Relaxed structures: Zr(0001) on Li2O(110) (antifluorite structure)

The metal film is strained to fit the substrate, and the learned potential PET-MAD placed it. DFT then relaxed the substrate's upper half and the film's two nearest planes, with the rest of the film rigid.

The strained film alone (40 Zr atoms), relaxed in r2SCAN+rVV10:
40
Lattice="3.2258 4.5619 0 -12.903 9.1238 0 0 0 29.417" pbc="T T F"
Zr -2.809 2.417 16.12
Zr -5.043 7.433 16.127
Zr -10.222 11.074 16.123
Zr -0.203 0.61 16.233
Zr 0.109 3.801 16.196
Zr -5.348 4.27 16.21
Zr -2.477 5.621 16.167
Zr -7.932 6.081 16.165
Zr -10.536 7.895 16.151
Zr -7.61 9.282 16.245
Zr 0.851 2.093 18.647
Zr -1.793 3.864 18.612
Zr 1.122 5.288 18.636
Zr -1.437 7.065 18.629
Zr -6.912 7.503 18.63
Zr -4.056 8.901 18.614
Zr -9.554 9.365 18.618
Zr -6.579 10.773 18.646
Zr -9.18 12.515 18.617
Zr -4.335 5.735 18.651
Zr -0.165 0.674 21.311
Zr -2.746 2.499 21.311
Zr 0.157 3.867 21.311
Zr -5.327 4.323 21.311
Zr -2.423 5.692 21.311
Zr -7.907 6.148 21.311
Zr -5.004 7.517 21.311
Zr -10.488 7.973 21.311
Zr -7.585 9.341 21.311
Zr -10.165 11.166 21.311
Zr 0.91 2.195 23.88
Zr -1.671 4.019 23.88
Zr 1.232 5.388 23.88
Zr -4.251 5.844 23.88
Zr -1.348 7.213 23.88
Zr -6.832 7.669 23.88
Zr -3.929 9.037 23.88
Zr -9.413 9.494 23.88
Zr -6.51 10.862 23.88
Zr -9.09 12.687 23.88

The substrate's slab alone (72 Li and 36 O atoms), relaxed in r2SCAN+rVV10:
108
Lattice="3.2258 4.5619 0 -12.903 9.1238 0 0 0 29.417" pbc="T T F"
Li -4.839 3.53 5.501
Li -1.613 3.53 5.501
Li 1.613 3.53 5.501
Li -4.838 5.588 5.5
Li -1.612 5.588 5.5
Li 1.613 5.588 5.5
Li -11.29 8.092 5.501
Li -8.065 8.092 5.501
Li -4.839 8.092 5.501
Li -11.29 10.15 5.5
Li -8.064 10.15 5.5
Li -4.838 10.15 5.5
O -3.225 4.559 5.582
O 0.001 4.559 5.582
O -9.676 9.121 5.582
O -6.45 9.121 5.582
O -3.225 9.121 5.582
O -9.676 13.683 5.582
Li 0 1.14 7.096
O -1.613 2.279 7.055
O 1.613 2.279 7.055
Li -3.227 3.417 7.095
Li -0.001 3.417 7.095
Li -6.451 5.702 7.096
Li -3.225 5.702 7.096
Li 0 5.702 7.096
O -8.064 6.841 7.055
O -4.839 6.841 7.055
O -1.613 6.841 7.055
Li -9.678 7.979 7.095
Li -6.453 7.979 7.095
Li -3.227 7.979 7.095
Li -9.677 10.264 7.096
Li -6.451 10.264 7.096
O -8.064 11.403 7.055
Li -9.678 12.541 7.095
O 0 0 8.714
Li -1.613 1.141 8.714
Li -4.839 3.421 8.714
Li -1.613 3.421 8.714
Li 1.613 3.421 8.714
O -6.452 4.562 8.714
O -3.226 4.562 8.714
O 0 4.562 8.714
Li -8.064 5.702 8.714
Li -4.839 5.702 8.714
Li -1.613 5.702 8.714
Li -11.29 7.983 8.714
Li -8.064 7.983 8.714
Li -4.839 7.983 8.714
O -9.677 9.124 8.714
O -6.451 9.124 8.714
Li -11.29 10.264 8.714
Li -8.064 10.264 8.714
Li 0 1.143 10.324
O -1.613 2.281 10.306
O 1.613 2.281 10.306
Li -3.226 3.419 10.324
Li 0 3.419 10.324
Li -6.452 5.705 10.324
Li -3.226 5.705 10.324
Li 0 5.705 10.324
O -8.065 6.843 10.306
O -4.839 6.843 10.306
O -1.613 6.843 10.306
Li -9.677 7.981 10.324
Li -6.452 7.981 10.324
Li -3.226 7.981 10.324
Li -9.677 10.267 10.324
Li -6.452 10.267 10.324
O -8.064 11.405 10.306
Li -9.677 12.543 10.324
Li -4.839 3.426 11.93
Li -1.613 3.426 11.93
Li 1.613 3.426 11.93
Li -4.839 5.699 11.93
Li -1.613 5.699 11.93
Li 1.613 5.699 11.93
Li -11.29 7.988 11.93
Li -8.064 7.988 11.93
Li -4.838 7.988 11.93
Li -11.29 10.261 11.93
Li -8.064 10.261 11.93
Li -4.839 10.261 11.93
O 0 0 11.982
O -6.451 4.562 11.982
O -3.226 4.562 11.982
O 0 4.562 11.982
O -9.677 9.124 11.982
O -6.451 9.124 11.982
O -1.613 2.281 13.448
O 1.613 2.281 13.448
O -8.064 6.843 13.448
O -4.838 6.843 13.448
O -1.613 6.843 13.448
O -8.064 11.405 13.448
Li 0 1.247 13.521
Li -3.226 3.316 13.521
Li 0 3.316 13.521
Li -6.451 5.809 13.521
Li -3.226 5.809 13.521
Li 0 5.809 13.521
Li -9.677 7.878 13.521
Li -6.451 7.878 13.521
Li -3.226 7.878 13.521
Li -9.677 10.37 13.521
Li -6.451 10.37 13.521
Li -9.677 12.44 13.521

The strained film alone (40 Zr atoms), relaxed in r2SCAN+rVV10:
40
Lattice="3.2258 4.5619 0 -12.903 9.1238 0 0 0 29.417" pbc="T T F"
Zr -0.61 0.432 15.799
Zr -3.191 2.257 15.799
Zr -0.288 3.626 15.799
Zr -5.771 4.082 15.799
Zr -2.868 5.45 15.799
Zr -8.352 5.907 15.799
Zr -5.449 7.275 15.799
Zr -10.932 7.731 15.799
Zr -8.029 9.1 15.799
Zr -10.61 10.925 15.799
Zr 0.428 1.896 18.253
Zr -2.153 3.721 18.253
Zr 0.75 5.09 18.253
Zr -4.733 5.546 18.253
Zr -1.83 6.914 18.253
Zr -7.314 7.37 18.253
Zr -4.411 8.739 18.253
Zr -9.894 9.195 18.253
Zr -6.991 10.564 18.253
Zr -9.572 12.389 18.253
Zr -0.596 0.449 20.936
Zr -3.177 2.273 20.936
Zr -0.273 3.642 20.936
Zr -5.757 4.098 20.936
Zr -2.854 5.467 20.936
Zr -8.338 5.923 20.936
Zr -5.435 7.291 20.936
Zr -10.918 7.748 20.936
Zr -8.015 9.116 20.936
Zr -10.596 10.941 20.936
Zr 0.479 1.969 23.506
Zr -2.101 3.794 23.506
Zr 0.802 5.163 23.506
Zr -4.682 5.619 23.506
Zr -1.779 6.987 23.506
Zr -7.263 7.444 23.506
Zr -4.36 8.812 23.506
Zr -9.843 9.268 23.506
Zr -6.94 10.637 23.506
Zr -9.521 12.462 23.506
